Relaxed structures from a DFT study of the Frank partial of vacancy type in GaP (F-43m)

They can include metastable forms and reference structures, such as a clean host or a free molecule. Learned potentials proposed many of the starting structures, and made any amorphous part.

A clean dipole's atoms and cell (154 Ga and 154 P atoms), relaxed in r2SCAN:
308
Lattice="20.5727 -20.3972 -1.9102 19.3884 20.3972 1.9457 0 0 7.7104" pbc="T T T"
Ga 29.473 -3.525 -0.088
Ga 9.91 -3.413 -0.068
P 18.458 -17.577 0.006
Ga 20.744 -16.847 0
P 20.824 -14.48 0.003
Ga 23.087 -13.726 -0.006
Ga 16.374 -13.486 0.013
P 23.123 -11.362 0.001
P 16.403 -11.122 0.017
Ga 18.663 -10.489 0.014
Ga 25.357 -10.548 -0.01
Ga 11.983 -9.946 0.027
P 25.37 -8.188 -0.001
P 18.678 -8.141 0.024
P 11.989 -7.583 0.044
Ga 20.915 -7.444 0.017
Ga 27.545 -7.232 -0.021
Ga 14.273 -7.069 0.023
P 31.911 -7.132 -0.05
Ga 7.582 -6.321 0.002
Ga 34.049 -6.008 -0.009
P 20.901 -5.099 0.032
P 27.524 -4.909 0.009
P 14.309 -4.733 0.037
Ga 23.11 -4.368 0.024
Ga 16.572 -4.157 0.047
P 7.633 -3.933 -0.012
P 34.063 -3.573 -0.009
Ga 3.239 -2.83 -0.003
Ga 36.345 -2.733 0.005
Ga 25.305 -1.265 0.037
P 3.406 -0.443 0.01
P 36.451 -0.334 0.022
P 23.123 -2.034 0.056
P 16.629 -1.838 0.087
Ga 18.846 -1.124 0.066
Ga 12.158 -0.543 0.086
Ga 14.628 2.056 0.238
P 12.44 1.633 1.255
P 11.54 3.647 1.673
P 30.757 -4.013 1.838
P 21.885 -17.639 1.925
Ga 17.337 -16.761 1.937
P 24.222 -14.498 1.918
P 17.439 -14.375 1.938
Ga 19.706 -13.685 1.934
Ga 26.47 -13.664 1.906
P 19.749 -11.323 1.939
P 26.503 -11.266 1.915
P 13.064 -10.834 1.944
Ga 21.996 -10.599 1.933
Ga 15.332 -10.256 1.948
Ga 28.655 -10.181 1.898
P 22.003 -8.249 1.942
P 28.718 -7.805 1.907
Ga 24.224 -7.487 1.932
P 8.636 -7.219 1.934
Ga 10.897 -6.638 1.947
Ga 30.761 -6.462 1.868
P 24.175 -5.156 1.946
Ga 26.343 -4.34 1.948
Ga 13.225 -3.889 1.942
P 4.362 -3.66 1.921
Ga 6.659 -2.97 1.925
Ga 32.905 -2.778 1.92
P 6.96 -0.543 1.921
Ga 4.655 0.332 1.918
Ga 37.659 0.434 1.94
P 4.775 2.728 1.904
Ga 7.072 3.53 1.888
P 17.959 4.343 1.947
Ga 13.572 4.931 1.884
P 7.051 5.968 1.895
Ga 9.174 7.133 1.891
P 13.52 7.248 1.892
P 20.16 7.424 1.941
Ga 15.709 8.167 1.916
P 9.229 9.542 1.892
P 15.727 10.524 1.909
P 22.414 10.47 1.943
Ga 11.28 10.844 1.884
Ga 17.958 11.342 1.925
P 24.705 13.467 1.944
P 17.998 13.706 1.921
Ga 20.259 14.462 1.934
P 20.341 16.829 1.933
P 15.341 -7.902 1.96
Ga 17.606 -7.311 1.955
P 17.623 -4.975 1.974
Ga 19.847 -4.281 1.964
P 10.909 -4.234 1.96
P 26.358 -2.041 1.967
P 19.89 -1.942 1.986
P 13.213 -1.573 1.984
Ga 22.093 -1.214 1.984
Ga 15.529 -1.025 1.992
P 32.997 -0.274 1.966
P 28.902 0.615 2.048
P 22.209 1.117 1.98
P 15.833 1.254 2.038
Ga 24.432 1.827 1.971
Ga 17.998 2.015 1.987
P 31.167 3.394 1.997
Ga 33.437 3.918 1.971
P 24.509 4.144 1.966
Ga 26.784 4.673 1.997
Ga 20.162 5.083 1.954
P 33.501 6.299 1.96
P 26.811 7.02 1.968
Ga 29.089 7.562 1.954
Ga 22.396 8.122 1.952
P 29.092 9.923 1.953
Ga 24.677 11.1 1.952
Ga 28.493 -1.54 2.729
Ga 31.121 1.106 2.681
P 12.452 1.492 3.456
Ga 25.358 -10.55 3.848
Ga 27.545 -7.236 3.843
P 31.91 -7.129 3.799
Ga 34.052 -6.011 3.843
P 34.071 -3.581 3.842
Ga 29.471 -3.534 3.777
Ga 3.236 -2.831 3.84
P 3.394 -0.444 3.818
Ga 1.14 0.381 3.826
P 8.249 2.727 3.817
Ga 3.603 3.522 3.824
Ga 10.454 3.902 3.823
P 14.693 4.306 3.835
P 10.352 6.415 3.778
P 16.846 7.455 3.848
Ga 12.353 7.791 3.83
P 12.421 10.185 3.814
Ga 14.58 11.234 3.836
P 14.621 13.631 3.83
Ga 16.862 14.478 3.844
P 16.916 16.855 3.841
P 18.462 -17.578 3.865
Ga 20.749 -16.85 3.859
P 20.826 -14.483 3.861
Ga 23.09 -13.732 3.853
Ga 16.375 -13.489 3.866
P 23.124 -11.366 3.858
P 16.405 -11.127 3.871
Ga 18.664 -10.491 3.869
Ga 11.986 -9.941 3.86
P 25.369 -8.19 3.857
P 18.679 -8.143 3.879
P 11.989 -7.575 3.853
Ga 20.915 -7.445 3.872
Ga 14.266 -7.033 3.888
Ga 7.578 -6.324 3.863
P 20.902 -5.102 3.887
P 27.521 -4.913 3.87
P 14.285 -4.681 3.902
Ga 23.11 -4.37 3.878
Ga 16.56 -4.146 3.9
P 7.63 -3.939 3.869
Ga 36.358 -2.747 3.861
P 23.119 -2.038 3.913
P 16.609 -1.825 3.913
Ga 25.297 -1.268 3.893
Ga 18.834 -1.118 3.904
P 36.509 -0.352 3.88
Ga 8.041 0.261 3.946
Ga 34.269 0.459 3.885
P 25.475 1.026 3.904
Ga 21.174 1.929 3.926
Ga 14.676 2.001 3.904
P 34.451 2.925 3.889
P 27.86 3.818 3.924
P 21.225 4.265 3.885
Ga 30.146 4.363 3.903
Ga 23.449 4.958 3.893
Ga 16.862 5.125 3.861
P 30.15 6.708 3.892
Ga 32.44 7.199 3.889
P 23.474 7.294 3.881
Ga 25.741 7.881 3.893
Ga 19.065 8.223 3.865
P 25.752 10.236 3.882
P 19.081 10.573 3.856
Ga 28.025 10.805 3.884
Ga 21.328 11.3 3.868
P 21.376 13.662 3.863
Ga 23.647 14.352 3.871
Ga 19.203 17.628 3.855
P 19.332 20.008 3.855
Ga 9.903 -3.416 3.992
Ga 12.323 -0.721 4.005
P 18.958 1.21 3.951
Ga 27.758 1.477 3.959
P 10.023 -1.085 4.675
Ga 31.131 1.095 5.177
Ga 30.765 -6.474 5.724
P 30.765 -4.028 5.694
P 4.747 2.739 5.75
P 11.637 3.327 5.739
Ga 7.049 3.542 5.729
Ga 13.453 4.823 5.749
P 7.047 5.977 5.736
Ga 9.177 7.14 5.683
P 9.226 9.547 5.722
Ga 11.277 10.852 5.729
P 21.894 -17.639 5.787
Ga 17.335 -16.757 5.792
P 24.231 -14.499 5.779
P 17.436 -14.372 5.794
Ga 19.704 -13.684 5.788
Ga 26.484 -13.669 5.766
P 19.749 -11.322 5.795
P 26.508 -11.272 5.773
P 13.051 -10.824 5.798
Ga 21.996 -10.598 5.787
Ga 15.326 -10.266 5.797
Ga 28.669 -10.208 5.756
P 22.003 -8.248 5.797
P 15.339 -7.915 5.803
P 28.726 -7.825 5.763
Ga 24.223 -7.484 5.787
Ga 17.603 -7.314 5.808
P 8.646 -7.225 5.79
Ga 10.939 -6.757 5.805
P 24.174 -5.153 5.802
P 17.618 -4.978 5.822
P 10.998 -4.417 5.818
Ga 19.844 -4.283 5.816
Ga 26.34 -4.333 5.803
P 4.322 -3.677 5.776
Ga 6.593 -2.975 5.78
Ga 32.91 -2.789 5.764
P 26.362 -2.033 5.82
P 19.871 -1.945 5.835
Ga 22.081 -1.22 5.839
P 6.705 -0.533 5.767
P 33.015 -0.286 5.809
Ga 4.513 0.354 5.763
Ga 37.673 0.432 5.817
P 22.239 1.108 5.84
Ga 24.452 1.826 5.842
P 31.169 3.399 5.81
Ga 33.438 3.92 5.81
P 24.512 4.144 5.824
P 17.947 4.348 5.792
Ga 26.786 4.675 5.839
Ga 20.158 5.076 5.806
P 33.501 6.299 5.816
P 26.813 7.022 5.825
P 13.52 7.177 5.753
P 20.157 7.419 5.794
Ga 29.091 7.564 5.829
Ga 15.692 8.142 5.774
Ga 22.393 8.119 5.804
P 29.094 9.926 5.817
P 15.722 10.509 5.767
P 22.413 10.467 5.797
Ga 24.675 11.097 5.807
Ga 17.952 11.337 5.781
P 24.703 13.463 5.802
P 17.994 13.704 5.776
Ga 20.256 14.461 5.786
P 20.337 16.828 5.783
Ga 13.252 -3.82 5.856
P 13.367 -1.466 5.945
Ga 15.635 -1.003 5.868
P 28.911 0.627 5.878
P 15.61 1.297 5.926
Ga 17.843 2.024 5.86
Ga 28.516 -1.542 6.539
P 9.98 -1.056 6.951
Ga 10.332 4.139 7.456
Ga 8.003 0.286 7.598
P 8.227 2.77 7.647
P 10.287 6.54 7.639
Ga 1.154 0.381 7.712
Ga 34.189 0.522 7.744
P 18.97 1.205 7.746
Ga 21.175 1.931 7.749
P 34.44 2.952 7.744
Ga 3.613 3.522 7.689
P 14.709 4.327 7.677
P 21.222 4.267 7.738
Ga 23.446 4.962 7.746
Ga 16.889 5.119 7.721
P 30.159 6.651 7.748
Ga 32.433 7.2 7.744
P 23.469 7.296 7.736
P 16.848 7.45 7.706
Ga 12.355 7.811 7.658
Ga 25.736 7.877 7.748
Ga 19.066 8.221 7.719
P 12.416 10.199 7.663
P 25.748 10.232 7.737
P 19.079 10.569 7.711
Ga 28.017 10.807 7.739
Ga 14.579 11.241 7.688
Ga 21.326 11.294 7.722
P 14.622 13.637 7.686
P 21.367 13.654 7.717
Ga 23.633 14.34 7.725
Ga 16.864 14.481 7.702
P 16.922 16.858 7.705
Ga 19.213 17.632 7.713
P 19.36 20.012 7.72
P 25.52 1.026 7.766
Ga 27.824 1.496 7.811
P 27.849 3.825 7.78
Ga 30.143 4.274 7.759

A clean dipole's atoms and cell (156 Ga and 156 P atoms), relaxed in r2SCAN:
312
Lattice="21.1438 -20.4384 -2.2121 19.1011 20.4384 1.6964 0 0 7.7104" pbc="T T T"
P 33.186 -7.031 -0.472
P 35.415 -3.657 -0.52
Ga 30.936 -3.198 -0.523
Ga 28.764 -6.819 -0.376
P 19.806 -17.657 -0.272
Ga 22.088 -16.869 -0.275
P 22.105 -14.493 -0.278
Ga 17.552 -13.706 -0.251
Ga 24.355 -13.659 -0.296
P 24.373 -11.272 -0.304
Ga 19.843 -10.591 -0.274
Ga 26.569 -10.3 -0.337
P 19.852 -8.234 -0.279
P 26.607 -7.919 -0.333
Ga 22.079 -7.446 -0.295
Ga 15.416 -7.325 -0.258
P 22.049 -5.103 -0.288
P 15.427 -5 -0.279
P 28.822 -4.448 -0.338
Ga 17.652 -4.291 -0.282
Ga 24.242 -4.266 -0.295
Ga 10.938 -3.771 -0.328
P 17.644 -1.955 -0.306
Ga 19.814 -1.177 -0.271
P 15.273 -14.407 -0.227
P 17.589 -11.334 -0.25
Ga 13.137 -10.22 -0.197
P 13.132 -7.867 -0.209
P 24.057 -1.957 -0.234
Ga 26.185 -1.095 -0.184
Ga 8.645 -6.507 -0.07
P 26.084 1.193 -0.126
P 8.637 -4.105 -0.025
Ga 4.247 -2.858 -0.005
Ga 2.019 0.391 0.04
P 4.255 -0.441 0.09
Ga 8.88 -0.219 0.186
Ga 28.35 1.544 0.155
Ga 32.094 0.311 1.238
P 34.345 -0.45 1.327
P 32.08 -3.911 1.41
Ga 34.272 -2.881 1.404
Ga 38.852 0.394 1.401
Ga 12.107 1.854 1.447
Ga 34.294 3.617 1.448
Ga 29.836 -9.839 1.534
P 29.905 -7.468 1.544
Ga 32.034 -6.326 1.453
P 31.998 2.856 1.483
P 25.508 -14.423 1.628
Ga 27.682 -13.388 1.606
P 20.984 -11.357 1.65
P 27.712 -10.991 1.592
Ga 23.223 -10.533 1.628
P 23.234 -8.169 1.627
Ga 25.438 -7.255 1.604
P 18.733 -5.094 1.646
P 25.431 -4.907 1.623
P 12.027 -4.603 1.648
Ga 20.942 -4.327 1.643
Ga 14.34 -4.205 1.645
Ga 27.608 -3.918 1.612
P 14.424 -1.911 1.551
Ga 16.6 -1.146 1.605
Ga 29.957 7.32 1.553
P 29.949 9.704 1.568
P 23.253 -17.651 1.651
Ga 18.644 -16.872 1.659
P 18.691 -14.499 1.671
Ga 20.957 -13.725 1.653
Ga 14.21 -13.484 1.711
P 14.223 -11.111 1.719
Ga 16.495 -10.493 1.682
P 16.502 -8.145 1.673
Ga 18.745 -7.438 1.652
Ga 12.031 -6.957 1.705
P 20.84 -1.987 1.668
P 27.413 -1.619 1.737
Ga 23.004 -1.18 1.696
P 22.915 1.146 1.728
P 16.577 1.179 1.657
Ga 18.732 1.975 1.692
P 12.158 4.131 1.748
P 25.259 4.225 1.72
P 18.706 4.314 1.708
Ga 27.561 4.652 1.733
Ga 14.335 4.994 1.729
Ga 20.906 5.085 1.712
P 27.627 6.978 1.668
P 14.285 7.325 1.742
P 20.916 7.424 1.707
Ga 23.154 8.13 1.695
Ga 16.484 8.189 1.725
P 16.491 10.542 1.722
P 23.175 10.467 1.681
Ga 25.458 11.04 1.652
Ga 18.722 11.351 1.704
P 25.46 13.404 1.651
P 18.753 13.713 1.697
Ga 14.237 14.388 1.715
Ga 21.011 14.474 1.685
P 21.066 16.846 1.692
Ga 16.52 17.638 1.689
P 9.735 -7.431 1.835
Ga 25.065 1.94 1.789
Ga 9.791 7.549 1.826
P 9.843 9.927 1.823
Ga 11.995 11.016 1.76
P 5.354 -3.733 1.915
P 0.853 -0.402 1.946
P 5.547 2.803 1.928
P 7.701 6.314 1.909
Ga 7.658 -3.131 1.994
Ga 5.518 0.34 1.987
Ga 7.72 3.868 1.997
Ga 29.045 0.052 2.127
P 7.736 -0.668 2.186
P 31.063 -0.743 3.124
P 35.416 -3.655 3.334
Ga 30.937 -3.199 3.335
P 11.185 -1.475 3.253
P 37.708 -0.406 3.319
Ga 35.462 0.394 3.279
P 33.186 -7.027 3.378
P 13.277 1.203 3.418
P 35.457 2.801 3.364
Ga 26.569 -10.297 3.529
P 26.606 -7.917 3.529
Ga 28.766 -6.822 3.487
P 28.822 -4.45 3.521
Ga 13.437 -1.101 3.461
Ga 15.449 1.983 3.53
Ga 30.989 3.942 3.455
P 31.039 6.365 3.459
Ga 28.856 10.628 3.51
P 19.807 -17.659 3.582
Ga 22.088 -16.872 3.579
P 22.106 -14.495 3.577
P 15.273 -14.408 3.63
Ga 17.552 -13.706 3.603
Ga 24.356 -13.661 3.558
P 17.59 -11.335 3.604
P 24.374 -11.273 3.552
Ga 19.844 -10.591 3.581
Ga 13.134 -10.214 3.647
P 19.854 -8.235 3.576
P 13.123 -7.857 3.626
Ga 22.08 -7.446 3.559
Ga 15.409 -7.321 3.605
P 22.051 -5.104 3.566
P 15.415 -4.994 3.581
Ga 17.643 -4.289 3.571
Ga 24.244 -4.267 3.558
Ga 11.026 -3.746 3.645
P 17.595 -1.953 3.568
P 24.065 -1.958 3.616
Ga 19.781 -1.184 3.594
P 19.756 1.158 3.616
P 15.447 4.294 3.648
P 21.976 4.283 3.641
Ga 24.193 5.01 3.645
Ga 17.633 5.101 3.642
P 24.24 7.326 3.622
P 17.608 7.441 3.648
Ga 26.536 7.831 3.598
Ga 19.826 8.221 3.637
P 26.549 10.175 3.574
P 19.84 10.571 3.629
Ga 22.089 11.297 3.612
P 15.376 13.636 3.641
P 22.122 13.657 3.609
Ga 24.4 14.311 3.589
Ga 17.616 14.479 3.626
P 17.659 16.853 3.617
Ga 19.924 17.647 3.618
Ga 26.19 -1.094 3.668
P 26.08 1.194 3.725
Ga 21.913 1.951 3.657
P 28.644 3.793 3.662
Ga 10.944 4.487 3.717
P 10.936 6.876 3.732
Ga 13.104 7.94 3.681
P 13.139 10.314 3.68
Ga 15.341 11.258 3.653
Ga 8.662 -6.514 3.793
Ga 4.238 -2.855 3.842
P 8.705 -4.127 3.858
P 4.286 -0.435 3.891
Ga 2.038 0.392 3.862
P 8.924 2.996 3.854
Ga 4.387 3.602 3.862
Ga 28.347 1.544 4.007
Ga 8.692 0.393 4.201
P 10.782 -0.364 5.076
Ga 32.092 0.312 5.094
P 34.341 -0.452 5.184
Ga 32.035 -6.335 5.31
P 32.081 -3.917 5.267
Ga 34.271 -2.884 5.259
Ga 38.87 0.392 5.252
P 31.997 2.856 5.338
Ga 34.294 3.617 5.304
P 27.722 -11.023 5.445
Ga 29.845 -9.869 5.394
P 29.91 -7.488 5.402
Ga 29.957 7.323 5.407
P 29.947 9.708 5.422
P 23.247 -17.653 5.508
Ga 18.645 -16.872 5.513
P 18.691 -14.498 5.526
P 25.506 -14.425 5.486
Ga 20.956 -13.726 5.507
P 20.982 -11.357 5.505
Ga 16.495 -10.497 5.536
Ga 23.221 -10.533 5.483
P 16.505 -8.151 5.524
P 23.232 -8.168 5.483
Ga 18.746 -7.439 5.505
Ga 25.433 -7.249 5.46
P 18.731 -5.095 5.497
P 25.428 -4.902 5.479
P 12.075 -4.689 5.531
Ga 20.942 -4.329 5.497
Ga 14.354 -4.17 5.512
Ga 27.605 -3.914 5.467
P 20.85 -1.989 5.513
P 14.353 -1.861 5.473
Ga 23.012 -1.182 5.544
Ga 16.554 -1.141 5.505
P 16.53 1.188 5.46
Ga 12.222 1.598 5.486
Ga 18.7 1.971 5.521
P 27.627 6.978 5.523
P 23.178 10.469 5.537
Ga 25.461 11.044 5.508
P 25.47 13.408 5.509
Ga 21.008 14.471 5.538
P 21.06 16.845 5.542
Ga 16.521 17.639 5.545
Ga 14.208 -13.478 5.565
P 14.219 -11.102 5.571
Ga 12.045 -7.018 5.575
P 27.409 -1.615 5.594
P 22.925 1.144 5.589
Ga 25.072 1.94 5.648
P 12.109 3.948 5.633
P 25.259 4.225 5.575
P 18.709 4.312 5.565
Ga 27.562 4.652 5.588
Ga 14.271 4.926 5.576
Ga 20.908 5.083 5.568
P 14.266 7.276 5.6
P 20.918 7.423 5.562
Ga 9.781 7.569 5.639
Ga 23.155 8.131 5.55
Ga 16.468 8.165 5.576
P 16.483 10.525 5.576
Ga 11.993 11.023 5.605
Ga 18.716 11.343 5.558
P 18.75 13.708 5.551
Ga 14.237 14.39 5.568
P 9.738 -7.444 5.698
Ga 7.758 3.859 5.725
P 7.705 6.306 5.724
P 9.838 9.941 5.656
P 5.323 -3.746 5.761
Ga 7.606 -3.12 5.764
P 0.885 -0.397 5.794
P 5.547 2.808 5.8
Ga 5.367 0.356 5.874
P 7.499 -0.654 5.974
Ga 29.042 0.054 5.982
P 31.061 -0.743 6.978
P 10.892 -1.402 7.075
Ga 35.464 0.393 7.13
P 37.712 -0.406 7.169
P 35.459 2.8 7.219
Ga 30.989 3.943 7.31
P 31.039 6.367 7.314
Ga 13.266 -1.098 7.408
P 13.441 1.162 7.399
Ga 15.579 1.962 7.429
P 26.547 10.171 7.43
Ga 28.853 10.619 7.37
Ga 24.389 14.302 7.441
P 19.733 1.164 7.459
Ga 21.897 1.952 7.504
P 28.644 3.794 7.517
P 15.439 4.277 7.497
P 21.976 4.284 7.496
Ga 11.013 4.766 7.547
Ga 24.193 5.009 7.5
Ga 17.622 5.1 7.491
P 24.239 7.324 7.477
P 17.602 7.438 7.503
Ga 26.534 7.828 7.453
Ga 13.147 8.013 7.528
Ga 19.822 8.218 7.49
P 13.156 10.363 7.531
P 19.835 10.567 7.484
Ga 15.356 11.281 7.506
Ga 22.084 11.292 7.466
P 15.384 13.651 7.495
P 22.113 13.651 7.463
Ga 17.623 14.488 7.481
P 17.667 16.86 7.473
Ga 19.935 17.653 7.474
P 10.97 7.064 7.567
P 10.143 1.681 7.73
P 8.998 3.513 7.741
Ga 4.376 3.607 7.715
Ga 6.554 7.005 7.671

A clean dipole's atoms and cell (154 Ga and 154 P atoms), relaxed in r2SCAN:
308
Lattice="20.5726 -20.3974 -2.0628 19.3883 20.3974 1.9664 0 0 7.7104" pbc="T T T"
P 31.911 -7.138 -0.161
Ga 29.473 -3.533 -0.189
Ga 9.905 -3.421 -0.178
P 18.458 -17.582 -0.105
Ga 20.744 -16.852 -0.109
P 20.824 -14.485 -0.101
Ga 23.087 -13.731 -0.101
Ga 16.376 -13.495 -0.092
P 23.123 -11.367 -0.099
P 16.406 -11.133 -0.089
Ga 25.357 -10.553 -0.101
Ga 18.666 -10.496 -0.097
Ga 11.986 -9.946 -0.064
P 25.37 -8.193 -0.1
P 18.68 -8.148 -0.096
P 11.99 -7.58 -0.051
Ga 20.917 -7.45 -0.096
Ga 27.545 -7.238 -0.108
Ga 14.266 -7.038 -0.092
Ga 7.579 -6.328 -0.052
Ga 34.05 -6.014 -0.131
P 20.905 -5.107 -0.091
P 27.523 -4.915 -0.087
P 14.286 -4.686 -0.096
Ga 23.114 -4.374 -0.088
Ga 16.56 -4.151 -0.095
P 7.631 -3.943 -0.051
P 34.063 -3.578 -0.123
Ga 36.346 -2.738 -0.117
P 23.128 -2.04 -0.059
P 16.609 -1.83 -0.09
Ga 25.309 -1.27 -0.068
Ga 18.833 -1.123 -0.074
P 36.452 -0.339 -0.088
Ga 3.239 -2.837 -0.019
P 3.4 -0.45 0.018
P 12.455 1.489 0.371
P 30.76 -4.025 1.733
P 21.892 -17.644 1.813
Ga 17.336 -16.766 1.827
P 24.231 -14.504 1.821
P 17.438 -14.381 1.834
Ga 19.705 -13.69 1.828
Ga 26.484 -13.674 1.824
P 19.748 -11.328 1.832
P 26.509 -11.277 1.823
P 13.064 -10.838 1.85
Ga 21.995 -10.604 1.829
Ga 15.333 -10.261 1.836
Ga 28.67 -10.213 1.821
P 22.003 -8.254 1.832
P 15.342 -7.907 1.833
P 28.726 -7.829 1.813
Ga 24.223 -7.491 1.829
Ga 17.607 -7.316 1.831
Ga 30.763 -6.475 1.762
P 24.174 -5.16 1.838
P 17.624 -4.98 1.827
Ga 19.849 -4.286 1.835
Ga 26.341 -4.341 1.847
Ga 32.905 -2.784 1.81
P 19.892 -1.947 1.842
P 13.214 -1.578 1.836
Ga 15.53 -1.03 1.831
Ga 37.659 0.43 1.832
P 15.834 1.248 1.794
P 8.637 -7.224 1.875
Ga 10.898 -6.643 1.857
P 10.909 -4.239 1.852
Ga 13.226 -3.895 1.866
P 4.362 -3.665 1.901
Ga 6.66 -2.975 1.895
P 26.358 -2.042 1.865
Ga 22.095 -1.219 1.866
P 6.96 -0.548 1.908
P 32.994 -0.279 1.867
Ga 4.655 0.327 1.92
P 22.21 1.112 1.866
Ga 24.434 1.822 1.875
Ga 17.999 2.01 1.854
P 4.776 2.723 1.948
P 31.167 3.392 1.92
Ga 33.438 3.913 1.887
P 24.51 4.139 1.903
P 17.959 4.338 1.896
Ga 26.785 4.67 1.931
Ga 13.572 4.925 1.947
Ga 20.162 5.078 1.901
P 33.501 6.293 1.884
P 26.813 7.017 1.916
Ga 9.174 7.127 1.948
P 13.521 7.242 1.935
P 20.16 7.419 1.914
Ga 29.09 7.559 1.894
Ga 22.396 8.116 1.915
Ga 15.71 8.161 1.924
P 9.23 9.537 1.947
P 29.094 9.921 1.902
P 15.727 10.519 1.928
P 22.414 10.464 1.922
Ga 11.28 10.839 1.923
Ga 24.676 11.094 1.92
Ga 17.958 11.337 1.926
P 24.703 13.46 1.924
P 17.999 13.7 1.933
Ga 20.259 14.457 1.934
P 20.341 16.823 1.947
P 28.9 0.615 1.963
Ga 7.072 3.524 1.955
P 7.052 5.963 1.954
P 11.54 3.641 2.16
Ga 28.493 -1.545 2.628
Ga 31.12 1.102 2.593
P 12.442 1.627 2.572
Ga 14.628 2.051 3.593
Ga 20.749 -16.855 3.745
Ga 27.546 -7.242 3.74
P 31.91 -7.135 3.696
Ga 34.052 -6.016 3.724
P 34.071 -3.586 3.729
Ga 29.472 -3.54 3.669
Ga 36.358 -2.752 3.739
P 16.632 -1.843 3.735
Ga 12.158 -0.548 3.735
P 18.462 -17.584 3.751
P 20.827 -14.488 3.753
Ga 23.091 -13.738 3.751
Ga 16.375 -13.49 3.761
P 23.125 -11.372 3.754
P 16.403 -11.126 3.765
Ga 25.359 -10.556 3.751
Ga 18.663 -10.494 3.76
Ga 11.984 -9.951 3.769
P 25.37 -8.196 3.753
P 18.677 -8.146 3.761
P 11.99 -7.588 3.757
Ga 20.914 -7.449 3.76
Ga 14.274 -7.074 3.772
Ga 7.582 -6.327 3.809
P 20.9 -5.105 3.765
P 27.522 -4.919 3.764
P 14.31 -4.737 3.769
Ga 23.109 -4.375 3.768
Ga 16.573 -4.162 3.757
P 7.634 -3.939 3.83
Ga 3.237 -2.835 3.825
P 23.117 -2.042 3.8
Ga 25.296 -1.273 3.792
Ga 18.849 -1.129 3.763
P 3.401 -0.447 3.826
P 36.508 -0.358 3.769
Ga 1.145 0.376 3.842
Ga 34.269 0.454 3.785
P 25.473 1.022 3.811
P 18.978 1.2 3.803
Ga 21.186 1.925 3.815
P 34.451 2.92 3.804
P 21.223 4.261 3.828
Ga 30.147 4.359 3.83
Ga 23.448 4.954 3.832
Ga 16.889 5.116 3.831
P 30.151 6.703 3.829
Ga 32.44 7.195 3.814
P 23.474 7.29 3.841
P 16.849 7.447 3.846
Ga 25.741 7.877 3.845
Ga 19.067 8.218 3.844
P 25.753 10.232 3.846
Ga 28.025 10.8 3.836
Ga 9.91 -3.418 3.882
Ga 8.004 0.282 3.942
Ga 27.756 1.473 3.874
P 8.227 2.765 3.904
Ga 3.612 3.516 3.875
P 27.86 3.813 3.855
P 14.709 4.323 3.865
P 10.288 6.534 3.909
Ga 12.356 7.805 3.878
P 12.417 10.192 3.858
P 19.082 10.568 3.852
Ga 14.58 11.233 3.858
Ga 21.329 11.295 3.851
P 14.621 13.629 3.858
P 21.377 13.657 3.859
Ga 23.647 14.347 3.856
Ga 16.862 14.474 3.86
P 16.917 16.85 3.868
Ga 19.204 17.623 3.873
P 19.333 20.004 3.891
Ga 10.333 4.133 4.088
P 9.981 -1.061 4.581
Ga 31.132 1.09 5.088
Ga 30.764 -6.473 5.619
P 30.764 -4.029 5.588
P 13.368 -1.469 5.585
P 15.613 1.292 5.614
P 21.888 -17.644 5.675
Ga 17.337 -16.762 5.68
P 24.223 -14.503 5.682
P 17.438 -14.377 5.687
Ga 19.706 -13.69 5.682
Ga 26.471 -13.669 5.684
P 19.751 -11.327 5.685
P 26.503 -11.271 5.681
P 13.051 -10.828 5.706
Ga 21.998 -10.604 5.682
Ga 15.327 -10.271 5.699
Ga 28.656 -10.187 5.68
P 22.005 -8.254 5.685
P 15.339 -7.92 5.701
P 28.719 -7.812 5.67
Ga 24.226 -7.491 5.683
Ga 17.603 -7.319 5.69
P 8.647 -7.23 5.73
Ga 10.94 -6.762 5.708
P 24.176 -5.16 5.692
P 17.618 -4.983 5.691
P 10.999 -4.422 5.704
Ga 19.844 -4.288 5.695
Ga 26.344 -4.343 5.7
Ga 13.253 -3.824 5.662
Ga 6.594 -2.98 5.75
Ga 32.91 -2.793 5.654
P 19.871 -1.95 5.706
P 26.366 -2.042 5.716
Ga 22.082 -1.224 5.727
Ga 15.636 -1.008 5.664
P 33.017 -0.292 5.71
Ga 37.673 0.427 5.707
P 22.239 1.104 5.735
Ga 17.845 2.019 5.686
P 31.17 3.392 5.733
Ga 33.439 3.916 5.726
P 33.501 6.296 5.739
P 4.323 -3.682 5.754
P 6.705 -0.538 5.771
Ga 4.514 0.348 5.782
P 28.912 0.623 5.792
Ga 24.452 1.821 5.752
P 4.747 2.734 5.812
P 11.637 3.321 5.807
Ga 7.049 3.536 5.824
P 24.511 4.139 5.759
P 17.948 4.343 5.76
Ga 26.786 4.67 5.772
Ga 13.453 4.817 5.794
Ga 20.159 5.072 5.759
P 7.047 5.972 5.825
P 26.813 7.017 5.773
P 13.521 7.172 5.786
P 20.158 7.414 5.769
Ga 29.09 7.558 5.769
Ga 15.693 8.137 5.777
Ga 22.394 8.115 5.768
P 9.227 9.542 5.827
P 29.093 9.919 5.765
P 15.722 10.504 5.781
P 22.414 10.463 5.776
Ga 11.277 10.847 5.786
Ga 24.677 11.094 5.775
Ga 17.952 11.332 5.78
P 24.705 13.461 5.783
P 17.995 13.699 5.787
Ga 20.256 14.457 5.787
P 20.338 16.824 5.797
Ga 9.178 7.134 5.865
Ga 28.516 -1.547 6.446
P 10.025 -1.089 6.857
Ga 12.325 -0.724 7.526
Ga 8.041 0.255 7.593
Ga 34.19 0.517 7.646
P 18.953 1.205 7.599
Ga 21.165 1.925 7.638
Ga 14.68 1.996 7.637
Ga 1.15 0.375 7.728
P 25.524 1.021 7.672
Ga 27.826 1.493 7.726
P 8.249 2.721 7.734
P 34.441 2.947 7.658
Ga 3.604 3.517 7.74
P 27.849 3.823 7.711
Ga 10.454 3.897 7.722
P 14.694 4.301 7.707
P 21.224 4.261 7.682
Ga 30.143 4.27 7.684
Ga 23.449 4.956 7.686
Ga 16.863 5.119 7.69
P 30.16 6.647 7.684
Ga 32.434 7.196 7.67
P 23.47 7.29 7.695
P 16.847 7.449 7.703
Ga 12.354 7.787 7.707
Ga 25.737 7.873 7.7
Ga 19.066 8.216 7.698
P 12.421 10.181 7.707
P 25.749 10.227 7.701
P 19.079 10.565 7.706
Ga 28.017 10.803 7.691
Ga 14.581 11.23 7.71
Ga 21.326 11.29 7.705
P 14.622 13.628 7.714
P 21.367 13.65 7.713
Ga 23.634 14.336 7.711
Ga 16.864 14.475 7.718
P 16.922 16.853 7.731
Ga 19.213 17.627 7.731
P 10.353 6.411 7.77
P 19.36 20.007 7.754
